Relaxed structures: amorphous Co75Nb19B6

A learned potential made each cell by melting and quenching, and DFT then relaxed it at 0 K.

A cell of the glass, with its volume free (6 B, 75 Co and 19 Nb atoms), relaxed in r2SCAN:
100
Lattice="10.6079 0 0 0 10.6079 0 0 0 10.6079" pbc="T T T"
Co 9.492 3.404 0.142
Co 4.156 0.082 0.152
Nb 6.21 8.069 0.324
Co 8.723 9.881 0.416
Co 6.554 0.09 0.589
Co 2.809 4.688 0.597
Co 1.746 7.082 0.625
Co 0.45 9.557 0.729
Co 1.91 0.817 0.791
Nb 5.204 2.902 0.796
B 7.272 4.007 0.841
Co 1.053 3.072 1.03
Co 4.119 6.837 1.003
Co 2.711 9.032 1.261
Co 10.126 1.239 1.421
Co 6.361 5.644 1.55
Nb 0.133 5.471 1.819
Nb 8.319 7.426 1.803
Nb 7.918 1.954 1.876
Co 4.885 9.265 2.08
Co 3.122 2.63 2.219
Co 8.485 4.643 2.246
Co 4.26 4.97 2.433
Co 0.321 7.923 2.422
Co 3.381 0.37 2.536
Co 5.515 1.052 2.478
Co 7.185 9.699 2.703
Co 9.599 10.008 2.748
Co 2.611 6.78 2.839
Co 1.095 1.198 2.981
Co 10.361 3.185 3.131
Co 6.378 3.629 3.148
Co 2.015 4.448 3.103
B 7.364 5.843 3.419
Nb 5.244 7.167 3.357
Nb 2.004 9.275 3.75
Co 9.405 6.459 3.793
B 8.574 8.624 3.793
Co 9.397 1.293 4.196
Co 4.234 3.61 4.225
B 2.575 0.88 4.305
Co 6.901 1.448 4.259
Co 4.442 1.432 4.574
Co 1.115 6.878 4.565
Co 1.923 2.741 4.73
Co 7.348 7.519 4.749
Nb 8.41 4.077 4.816
Co 10.262 8.822 4.751
Nb 5.348 9.613 4.761
Co 0.327 4.72 4.895
Co 6.018 5.249 4.93
Co 8.017 10.111 5.149
Co 0.796 0.47 5.188
Co 3.232 7.991 5.32
Nb 3.202 5.454 5.381
Co 5.917 3.021 5.869
Co 9.827 6.745 5.964
Co 3.113 0.026 6.055
Co 10.359 2.588 6.063
Co 5.265 7.242 6.071
Co 8.045 1.784 6.244
Co 3.6 2.734 6.592
Co 5.773 0.719 6.653
Nb 1.157 8.867 6.737
Co 1.539 3.893 6.761
Co 9.858 0.323 6.86
Co 8.955 8.785 6.906
Co 6.665 9.014 6.925
Co 1.251 6.188 6.978
Co 5.075 5.158 7.133
Nb 7.589 6.502 7.062
Co 1.608 1.396 7.276
Co 9.724 4.73 7.262
Co 4.12 9.04 7.335
Co 7.26 4.14 7.509
Co 3.41 6.884 7.783
B 6.881 2.139 7.877
Co 3.967 0.85 8.121
Co 8.971 2.645 8.221
Co 5.117 3.146 8.33
Co 9.934 7.02 8.279
Co 3.055 4.627 8.373
Co 5.707 7.337 8.456
Nb 7.867 0.133 8.607
Co 0.556 3.078 8.601
Co 10.2 9.304 8.934
Co 5.545 9.67 8.986
Co 1.477 7.717 9.05
Co 7.98 8.198 9.174
Nb 2.229 10.11 9.157
Co 5.735 1.33 9.473
Nb 0.721 5.257 9.557
Nb 10.462 1.058 9.66
Nb 2.795 2.483 9.718
Co 7.253 3.047 9.727
Nb 5.271 5.243 9.823
B 2.982 6.222 9.804
Co 3.823 8.205 9.8
Nb 8.301 5.593 9.958
Co 10.077 7.563 10.586

A cell of the glass, with its volume free (6 B, 75 Co and 19 Nb atoms), relaxed in r2SCAN:
100
Lattice="10.5888 0 0 0 10.5888 0 0 0 10.5888" pbc="T T T"
Co 9.069 5.219 0.248
Co 7.99 9.02 0.194
Co 1.787 9.659 0.199
Co 5.407 4.968 0.42
Nb 9.652 2.845 0.548
Nb 1.509 1.443 0.73
Co 9.681 7.625 0.896
Nb 0.896 5.869 1.018
Co 2.586 7.737 1.003
Co 10.283 10.014 0.956
Nb 4.116 2.982 1.361
Co 7.183 3.622 1.424
Nb 7.496 6.641 1.661
Co 6.203 1.247 1.757
Nb 4.711 7.113 1.812
B 0.724 8.367 1.762
Nb 4.017 10.548 1.754
Co 6.181 9.109 1.938
Co 3.216 5.232 2.029
Co 1.302 3.571 2.138
Nb 8.302 10.587 2.141
Co 1.766 10 2.632
Co 10.425 1.355 2.906
Nb 9.282 4.579 2.948
Co 10.109 6.941 3.226
Co 1.966 7.475 3.161
Co 2.301 1.84 3.253
Nb 5.866 4.777 3.357
Co 8.15 8.412 3.43
Co 4.841 1.985 3.498
Co 4.024 8.796 3.451
Nb 7.905 2.279 3.561
Co 1.302 5.324 3.666
Co 10.507 9.178 3.693
Co 3.336 3.827 4.013
Co 6.022 7.574 4.185
Nb 6.159 10.374 4.16
Co 3.525 0.355 4.386
Co 0.37 3.229 4.43
Co 7.938 6.159 4.436
Co 0.986 0.516 4.793
Co 8.904 10.362 4.762
Nb 3.724 6.582 4.912
Co 2.234 9.014 4.93
Co 5.921 2.966 5.154
Co 1.025 7.145 5.32
Co 9.343 7.86 5.412
Co 9.69 1.71 5.643
Co 10.073 5.489 5.594
Co 2.009 4.745 5.747
Co 2.238 2.32 5.804
Nb 8.19 3.826 5.753
Co 4.57 9.187 5.77
Co 7.323 8.934 5.895
Co 7.337 1.207 6.034
Co 5.979 5.314 5.986
Co 4.84 1.236 6.377
Co 4.152 3.614 6.443
Co 2.669 0.062 6.503
Co 7.753 6.635 6.828
Nb 0.403 9.264 6.784
Co 0.189 3.586 6.883
B 6.061 10.098 6.882
Co 8.887 10.419 7.239
Co 0.587 1.222 7.327
Co 3.895 5.699 7.315
Co 2.865 8.232 7.332
Co 1.597 6.299 7.398
Co 6.337 3.121 7.597
Co 10.007 7.059 7.621
Nb 5.425 7.69 7.562
Co 2.266 4.029 7.974
Co 2.874 1.83 8.058
Co 8.816 2.143 8.061
Co 4.347 10.233 8.059
Co 6.707 0.817 8.266
Nb 8.894 4.808 8.315
Co 7.399 8.932 8.324
B 4.884 1.68 8.485
Co 6.049 5.385 8.546
Co 1.897 10.167 8.646
Co 0.521 2.779 9.103
Co 4.311 3.65 9.059
Co 0.636 5.179 9.191
Co 9.845 8.88 9.23
B 8.334 10.439 9.23
Co 8.106 7.002 9.334
Co 10.254 0.574 9.417
Co 1.335 7.701 9.378
Co 7.428 3.522 9.708
Nb 3.477 6.147 9.693
B 10.042 6.703 9.718
Co 3.706 8.735 9.709
Co 3.6 0.955 10.063
Co 5.758 2.154 10.204
B 7.152 5.459 10.215
Co 5.959 7.394 10.226
Nb 5.874 10.028 10.176
Co 2.208 3.763 10.427
Co 7.938 1.213 10.524

A cell of the glass, with its volume free (6 B, 75 Co and 19 Nb atoms), relaxed in r2SCAN:
100
Lattice="10.5762 0 0 0 10.5762 0 0 0 10.5762" pbc="T T T"
Co 8.036 5.383 0.053
Co 6.343 8.697 0.11
Co 2.246 1.441 0.171
Co 0.11 0.126 0.277
Co 10.142 2.417 0.317
Co 4.353 2.776 0.34
Co 2.052 6.994 0.318
Co 8.521 9.649 0.263
Co 5.792 6.471 0.435
Co 6.06 4.224 0.642
Co 3.715 5.164 0.573
Nb 10.398 7.924 0.849
B 7.728 7.23 1.01
Co 3.96 8.183 1.012
Co 2.094 9.855 1.324
Co 8.554 1.005 1.457
Co 6.152 1.969 1.858
Co 2.645 3.41 1.97
Co 0.179 3.637 2.013
Co 1.293 5.629 1.966
Co 9.197 5.932 2.048
Co 6.281 10.26 1.99
Co 3.698 1.318 2.21
Co 1.185 1.369 2.164
Nb 8.212 3.483 2.217
Co 8.092 8.746 2.361
Co 6.848 5.714 2.503
Co 5.861 7.825 2.533
Co 1.938 7.969 2.593
Co 4.957 3.835 2.707
Nb 3.872 6.186 2.724
Nb 10.397 9.886 2.846
B 9.84 1.758 2.946
Nb 3.933 9.506 3.094
Co 10.288 7.319 3.54
B 2.16 4.431 3.625
Co 10.472 4.911 3.888
Nb 7.916 0.59 3.952
Co 5.184 1.136 4.026
Co 1.018 2.693 4.031
Co 2.355 0.561 4.22
Co 1.861 6.303 4.288
Co 6.095 9.363 4.331
Co 3.408 2.809 4.374
Co 9.088 2.872 4.477
Co 8.261 5.215 4.465
Nb 8.003 7.761 4.648
Nb 6.448 3.288 4.713
Co 5.896 6.09 4.671
Co 10.537 0.809 4.822
Co 4.032 7.661 4.85
Co 3.828 4.991 5.029
Nb 1.609 8.669 5.006
Co 9.883 9.107 5.395
Co 1.496 4.308 5.586
B 8.124 1.887 5.965
Nb 10.197 6.288 6.038
Nb 4.09 10.143 6.021
Co 6.596 0.447 6.155
Co 2.238 1.825 6.277
Co 4.749 2.105 6.38
Co 6.3 8.409 6.423
Nb 10.346 2.75 6.597
Co 8.207 4.022 6.576
Co 7.347 6.125 6.63
Co 2.07 6.38 6.598
Co 5.669 4.419 6.737
Co 9.14 0.313 6.843
Co 1.039 10.424 6.791
Nb 4.641 6.633 7.058
B 0.329 8.535 7.144
Nb 3.118 4.009 7.349
Co 8.791 8.003 7.266
Co 2.684 8.442 7.316
Co 7.402 2.124 7.87
Co 0.623 4.771 7.957
Co 3.089 0.217 8.182
B 5.368 3.076 8.201
Co 8.966 5.756 8.33
Co 4.871 9.147 8.346
Co 5.411 0.978 8.367
Nb 7.355 9.723 8.38
Nb 0.881 1.489 8.682
Co 7.021 4.421 8.687
Co 6.591 7.046 8.688
Co 0.339 7.168 8.664
Co 10.018 9.515 8.783
Co 3.539 2.312 8.877
Co 2.505 6.109 8.879
Co 9.412 3.564 9.009
Co 4.803 4.887 9.135
Co 8.96 1.041 9.328
Co 4.263 7.359 9.514
Nb 1.867 9.214 9.49
Co 8.588 7.6 9.716
Nb 1.762 3.977 10.181
Co 6.746 0.689 10.368
Co 7.616 2.784 10.353
Co 10.367 5.501 10.425
Nb 4.39 10.527 10.558

A cell of the glass, with its volume free (6 B, 75 Co and 19 Nb atoms), relaxed in r2SCAN:
100
Lattice="10.5832 0 0 0 10.5832 0 0 0 10.5832" pbc="T T T"
Nb 5.74 1.438 0.142
Co 8.576 8.533 0.066
Nb 10.461 6.676 0.2
Co 8.101 2.023 0.483
Co 3.704 9.931 0.503
Co 10.04 0.372 0.681
Co 9.62 4.026 0.704
Co 2.181 3.725 0.949
Co 4.766 7.798 0.952
Co 0.439 8.946 1.09
Co 8.272 6 1.181
Co 5.912 5.507 1.397
Co 2.456 7.547 1.509
Co 3.621 5.54 1.633
Co 1.836 0.164 1.677
Co 6.921 7.87 1.699
Co 5.632 10.025 1.942
Co 4.683 3.305 1.967
Co 7.435 3.774 2.046
Nb 8.029 10.352 2.003
Co 3.975 1.107 2.221
Nb 1.125 5.493 2.422
Co 9.285 8.036 2.424
Co 9.152 2.061 2.529
Nb 0.95 2.41 2.675
Co 3.72 9.075 2.841
Co 6.427 1.814 2.853
Co 9.465 4.557 2.977
Co 5.247 6.832 3.124
Co 10.392 10.561 3.131
Nb 1.235 8.5 3.476
Co 5.886 4.288 3.747
Nb 7.717 6.267 3.759
Co 2.554 0.349 3.89
Co 3.057 6.906 3.892
Co 7.037 8.762 3.899
Nb 3.152 4.307 4.006
Co 10.302 6.553 4.166
Co 4.373 2.215 4.402
Nb 5.361 10.486 4.396
Co 7.953 0.619 4.459
Nb 8.252 3.254 4.671
Co 0.482 4.083 4.74
Nb 9.334 8.943 4.821
B 1.496 5.837 4.937
Co 10.09 1.415 5.018
B 5.339 5.783 4.982
Co 1.726 1.963 5.158
Co 5.21 7.855 5.152
Co 3.142 9.132 5.223
Co 0.937 10.175 5.533
Co 7.159 5.166 5.825
Co 3.546 5.979 5.968
Co 1.344 7.566 5.962
Co 7.715 7.529 6.228
Co 3.54 0.858 6.304
Co 5.983 1.348 6.341
Nb 5.346 3.741 6.333
Nb 9.655 5.836 6.36
Co 7.437 9.934 6.38
Co 2.815 3.337 6.495
B 3.759 7.92 6.714
Co 8.273 1.627 6.828
Co 4.985 9.562 6.836
Nb 10.561 3.055 7.045
B 8.163 3.684 6.971
Co 1.489 5.198 6.972
Co 9.74 8.734 7.218
Nb 5.681 6.57 7.401
Co 10.391 0.437 7.499
Nb 2.011 9.385 7.621
Co 1.931 1.5 7.959
Co 3.776 4.808 8.117
Co 2.886 6.886 8.132
Co 7.588 5.08 8.211
Co 4.327 2.386 8.338
Co 0.627 7.071 8.276
Co 7.259 8.653 8.334
Co 6.106 0.296 8.402
Co 6.673 2.619 8.506
B 5.674 4.428 8.73
Co 8.891 7.027 8.694
Co 3.754 0.233 8.82
Co 10.487 4.87 8.908
Co 8.865 3.107 8.99
Co 2.061 3.605 8.957
Nb 4.604 8.511 9.07
Nb 8.434 0.354 9.219
Co 10.382 9.138 9.373
B 8.692 5.198 9.878
Co 4.622 6.052 9.941
Co 1.56 10.518 9.921
Co 6.801 6.924 10.01
Co 2.077 8.173 9.98
Co 2.192 5.683 10.11
Nb 0.332 2.213 10.156
Co 4.298 3.796 10.311
Co 6.949 4.179 10.37
Co 6.411 9.49 10.427
Co 3.033 1.773 10.538
